Relaxed point defects in LiAsNa2 (P63/mmc)

Each is one defect in a periodic cell, named by the atoms that it adds and removes. Nearby atoms may have rearranged, and its site needn't be the most stable one. Unless it was free, the lattice is the bulk crystal's, which may come from another functional.

One Na vacancy (As28Li28Na55, charge -1), relaxed in r2SCAN:
111
Lattice="4.6672 -8.0838 9.1089 4.6672 8.0838 9.1089 -11.6679 4.0419 9.1089" pbc="T T T"
Li 0.006 -0.012 2.17
Na -1.967 1.549 3.958
Na 1.976 1.548 3.957
Na 2.383 -1.3 5.326
Na -4.647 2.628 5.333
Li 2.344 -4.02 6.816
As 0.004 -2.675 6.821
Li 0.007 0.063 6.757
Li -2.275 4.012 6.753
Li 2.288 4.021 6.755
As -2.396 1.31 6.883
As 2.401 1.309 6.88
Na 0.012 2.698 7.924
Na -2.33 -1.322 8.324
Na 2.329 -1.331 8.32
Na -4.636 2.689 8.326
Na 2.332 6.742 8.314
Na 2.311 -6.744 9.931
Na -0.018 -2.658 9.889
Na 4.662 -2.678 9.934
Na -7.005 1.389 9.906
Na -2.258 1.391 9.873
Na 2.282 1.366 9.888
Na 0.026 5.347 9.881
Na -4.682 5.376 9.905
Na 4.655 5.355 9.893
As 4.673 -5.388 11.204
Li 2.323 -4.04 11.293
As 0.011 -5.379 11.39
Li -2.325 -4.043 11.387
As 2.326 -1.363 11.398
As -2.333 -1.341 11.389
Li -4.655 0.013 11.369
Li -0.001 -0.006 11.421
As -9.339 2.701 11.389
As -4.669 2.707 11.402
As 0.008 2.698 11.405
As 4.668 2.685 11.401
Li -2.325 4.044 11.403
Li 2.345 4.038 11.422
As -2.323 6.738 11.406
As 2.357 6.741 11.391
As -7 6.753 11.39
Li 4.651 -0.069 11.457
Li -7.057 4.083 11.478
Li 0.067 8.102 11.46
Na -4.658 -2.69 12.868
Na 0.022 -2.72 12.891
Na -6.999 1.341 12.88
Na -2.344 1.357 12.886
Na 2.329 1.35 12.888
Na -4.641 5.391 12.892
Na 0.005 5.38 12.875
Na 4.68 5.429 12.894
Na 4.66 -3.098 13.066
Na -2.317 -1.356 14.437
Na -6.995 -1.346 14.437
Na 2.389 -1.34 14.432
Na 6.937 -1.338 14.431
Na 4.675 2.707 14.44
Na -7.011 6.673 14.428
Na 2.306 6.783 14.429
Na -4.668 2.686 14.453
Na 0.012 2.694 14.458
Na -2.333 6.73 14.459
Li -2.317 -4.05 15.923
As -4.655 -2.707 15.919
As 0.017 -2.708 15.933
Li -4.653 -0.009 15.939
Li 0.025 -0.01 15.935
As -6.986 1.343 15.928
As -2.32 1.338 15.948
As 2.339 1.357 15.949
As 7.003 1.361 15.925
Li 2.343 4.066 15.932
As -0.006 5.38 15.947
Li -4.684 8.079 15.936
As -7.011 9.421 15.927
As -2.346 9.424 15.947
As 4.669 -2.618 15.996
Li 4.671 0.029 15.972
Li -6.977 4.03 15.976
Li -2.325 4.038 15.954
As -4.657 5.378 15.953
Li -0.018 8.07 15.983
Na -6.992 -1.357 17.39
Na -2.319 -1.352 17.427
Na 2.347 -1.381 17.444
Na -4.66 2.672 17.442
Na 0.033 2.683 17.435
Na 4.677 2.723 17.423
Na -7.034 6.724 17.431
Na -4.677 10.784 17.432
Na -2.362 6.739 17.452
Na -4.642 -2.705 19.043
Na 2.376 1.327 19.008
Na -2.304 1.355 18.999
Na -4.698 5.371 19.008
Na 0.001 5.389 18.997
Li -4.66 0.004 20.401
Li 0.005 -0.002 20.502
As -4.658 2.684 20.498
As 0.009 2.699 20.493
Li -2.334 4.035 20.498
As -2.332 6.742 20.488
Li -4.675 8.082 20.5
Na -2.349 1.333 21.996
Na 2.319 1.347 21.991
Na -4.655 5.389 21.987
Na -0.004 2.689 23.554
Li -2.341 4.037 25.028
